Relaxed structures: Fm-3m Au(100) on P41212 Ti5Si4(001)

5 cells of Au(100) on 1 of Ti5Si4(001), with [031] along [100]; the film is strained by +2.7% and +2.7% in the plane and −5.1% along its normal. The learned potential PET-MAD placed the film on the substrate, for up to three pairs of terminations. DFT then relaxed up to 6 Å on each side of the interface, with the rest of the substrate held and the rest of the film rigid, and the same atoms of each slab alone.

The interface (Au30Si16Ti20), relaxed in r2SCAN+rVV10:
66
Lattice="6.6787 0 0 0 6.6787 0 0 0 35.84" pbc="T T F"
Si 5.155 2.876 6.647
Ti 3.333 1.014 6.735
Si 1.514 5.889 7.027
Ti 6.627 1.047 7.49
Ti 3.359 4.354 7.554
Si 1.943 2.44 8.204
Si 4.739 6.331 8.273
Ti 6.653 4.37 8.546
Ti 4.477 2.185 9.063
Ti 2.342 0.051 9.503
Si 0.281 2.024 9.827
Si 4.305 4.701 9.964
Ti 5.69 0.028 10.612
Ti 2.358 3.323 10.561
Si 0.943 5.302 11.138
Si 3.647 1.339 11.331
Ti 5.646 3.322 11.696
Ti 1.143 1.143 12.085
Ti 3.322 5.646 12.475
Si 1.335 3.66 12.869
Si 5.317 0.96 13.024
Ti 3.323 2.354 13.624
Ti 0.02 5.689 13.577
Si 4.709 4.3 14.205
Si 2.012 0.297 14.349
Ti 0.001 2.353 14.733
Ti 2.202 4.512 15.165
Ti 4.429 6.662 15.454
Si 2.351 2.035 15.917
Si 6.323 4.776 15.931
Ti 4.376 3.364 16.655
Ti 1.081 6.63 16.735
Si 5.848 1.453 17.136
Si 3.049 5.213 17.541
Ti 0.955 3.365 17.58
Au 3.481 0.943 17.916
Ti 5.527 5.766 18.263
Au 0.379 1.185 19.324
Au 5.388 3.445 19.307
Au 1.501 5.32 19.428
Au 2.709 2.78 19.699
Au 6.042 5.922 21.139
Au 2.165 0.587 21.417
Au 4.774 1.777 21.419
Au 0.632 3.302 21.429
Au 3.536 4.752 21.405
Au 0.114 1.241 23.331
Au 2.747 2.651 23.319
Au 5.42 3.946 23.347
Au 1.404 5.291 23.307
Au 4.126 6.617 23.392
Au 2.096 0.612 25.282
Au 4.768 1.947 25.282
Au 0.761 3.283 25.282
Au 3.432 4.619 25.282
Au 6.104 5.955 25.282
Au 0.092 1.277 27.256
Au 2.764 2.613 27.256
Au 5.436 3.949 27.256
Au 1.428 5.285 27.256
Au 4.1 6.62 27.256
Au 2.097 0.611 29.188
Au 4.769 1.946 29.188
Au 0.762 3.282 29.188
Au 3.433 4.618 29.188
Au 6.105 5.953 29.188

The strained slab of Fm-3m Au(100) alone (Au30), relaxed in r2SCAN+rVV10:
30
Lattice="6.6787 0 0 0 6.6787 0 0 0 23.04" pbc="T T F"
Au 0.136 1.313 6.631
Au 2.807 2.649 6.631
Au 5.479 3.984 6.631
Au 1.472 5.32 6.631
Au 4.143 6.656 6.631
Au 2.138 0.644 8.56
Au 4.81 1.98 8.56
Au 0.802 3.316 8.56
Au 3.474 4.651 8.56
Au 6.146 5.987 8.56
Au 0.134 1.312 10.537
Au 2.805 2.648 10.537
Au 5.477 3.984 10.537
Au 1.47 5.319 10.537
Au 4.141 6.655 10.537
Au 2.138 0.644 12.503
Au 4.81 1.98 12.503
Au 0.803 3.316 12.503
Au 3.474 4.652 12.503
Au 6.146 5.987 12.503
Au 0.134 1.31 14.477
Au 2.806 2.646 14.477
Au 5.477 3.982 14.477
Au 1.47 5.317 14.477
Au 4.142 6.653 14.477
Au 2.139 0.643 16.409
Au 4.811 1.979 16.409
Au 0.803 3.315 16.409
Au 3.475 4.651 16.409
Au 6.146 5.986 16.409

The interface (Au30Si16Ti20), relaxed in r2SCAN+rVV10:
66
Lattice="6.6787 0 0 0 6.6787 0 0 0 35.84" pbc="T T F"
Si 1.491 5.889 6.546
Ti 6.576 0.994 6.856
Ti 3.288 4.314 6.93
Si 1.992 2.284 7.44
Si 4.603 6.37 7.527
Ti 6.668 4.422 8.063
Ti 4.501 2.222 8.335
Ti 2.328 0.037 8.891
Si 0.287 2.022 9.126
Si 4.299 4.702 9.27
Ti 2.348 3.311 9.85
Ti 5.675 0.031 9.91
Si 0.927 5.298 10.485
Si 3.656 1.354 10.644
Ti 5.639 3.318 11.011
Ti 1.143 1.149 11.411
Ti 3.322 5.646 11.794
Si 1.33 3.642 12.172
Si 5.304 0.951 12.343
Ti 0.031 5.693 12.909
Ti 3.324 2.359 12.953
Si 4.729 4.306 13.49
Si 2.033 0.292 13.662
Ti 0.022 2.328 14.06
Ti 2.203 4.486 14.473
Ti 4.413 0.001 14.858
Si 2.372 1.981 15.309
Si 6.352 4.731 15.259
Ti 4.383 3.31 15.849
Ti 1.073 6.602 16.003
Si 5.778 1.405 16.517
Si 3.156 5.301 16.741
Ti 1.025 3.429 17
Ti 3.279 1.068 17.55
Ti 5.558 5.61 17.627
Si 4.547 3.207 18.324
Au 0.625 1.118 18.488
Au 2.064 5.486 18.911
Au 4.874 0.843 19.646
Au 2.516 2.748 19.621
Au 6.448 3.939 19.572
Au 2.851 0.375 21.373
Au 0.368 1.732 21.387
Au 4.453 3.169 21.541
Au 1.665 4.527 21.559
Au 5.686 5.78 21.555
Au 5.004 1.117 23.414
Au 2.381 2.452 23.399
Au 6.385 3.76 23.471
Au 3.67 5.155 23.451
Au 1.002 6.51 23.473
Au 3.02 0.462 25.386
Au 0.349 1.797 25.386
Au 4.356 3.133 25.386
Au 1.684 4.469 25.386
Au 5.692 5.805 25.386
Au 5.023 1.132 27.359
Au 2.352 2.467 27.359
Au 6.359 3.803 27.359
Au 3.688 5.139 27.359
Au 1.016 6.475 27.359
Au 3.021 0.463 29.291
Au 0.35 1.798 29.291
Au 4.357 3.134 29.291
Au 1.685 4.47 29.291
Au 5.693 5.806 29.291

The interface (Au30Si16Ti20), relaxed in r2SCAN+rVV10:
66
Lattice="6.6787 0 0 0 6.6787 0 0 0 35.84" pbc="T T F"
Ti 2.132 4.404 6.502
Si 6.331 4.856 6.96
Ti 4.28 6.627 7.077
Si 2.535 1.927 7.278
Ti 4.421 3.428 7.83
Ti 1.062 0.031 7.932
Si 5.739 1.372 8.549
Si 3 5.273 8.684
Ti 1.044 3.377 8.943
Ti 5.541 5.537 9.404
Ti 3.379 1.022 9.831
Si 5.352 3.057 10.181
Si 1.37 5.729 10.357
Ti 6.655 0.992 10.908
Ti 3.367 4.324 11
Si 1.964 2.391 11.504
Si 4.679 6.374 11.681
Ti 6.662 4.372 12.059
Ti 4.483 2.196 12.448
Ti 2.326 0.011 12.857
Si 0.325 2.001 13.225
Si 4.289 4.721 13.387
Ti 2.353 3.319 13.938
Ti 5.687 0.024 14.005
Si 0.955 5.31 14.546
Si 3.627 1.335 14.722
Ti 5.656 3.333 15.063
Ti 1.17 1.133 15.548
Ti 3.326 5.608 15.835
Si 1.322 3.654 16.221
Si 5.353 1.039 16.294
Ti 6.653 5.689 16.937
Ti 3.267 2.337 17.095
Si 4.807 4.218 17.516
Si 1.933 0.258 17.895
Ti 0.102 2.263 18.01
Au 4.346 6.653 18.373
Au 2.071 4.489 18.558
Au 0.094 6.535 19.601
Au 2.369 1.867 19.692
Au 4.9 3.166 19.662
Au 4.556 0.826 21.242
Au 0.303 2.43 21.417
Au 2.887 3.898 21.453
Au 5.715 4.974 21.569
Au 1.902 6.46 21.595
Au 6.434 0.407 23.415
Au 2.416 1.804 23.396
Au 5.006 2.974 23.392
Au 1.031 4.414 23.476
Au 3.777 5.753 23.489
Au 4.402 1.069 25.381
Au 0.395 2.405 25.381
Au 3.067 3.741 25.381
Au 5.738 5.076 25.381
Au 1.731 6.412 25.381
Au 6.406 0.399 27.354
Au 2.398 1.735 27.354
Au 5.07 3.071 27.354
Au 1.063 4.406 27.354
Au 3.734 5.742 27.354
Au 4.403 1.068 29.287
Au 0.396 2.404 29.287
Au 3.068 3.74 29.287
Au 5.739 5.075 29.287
Au 1.732 6.411 29.287
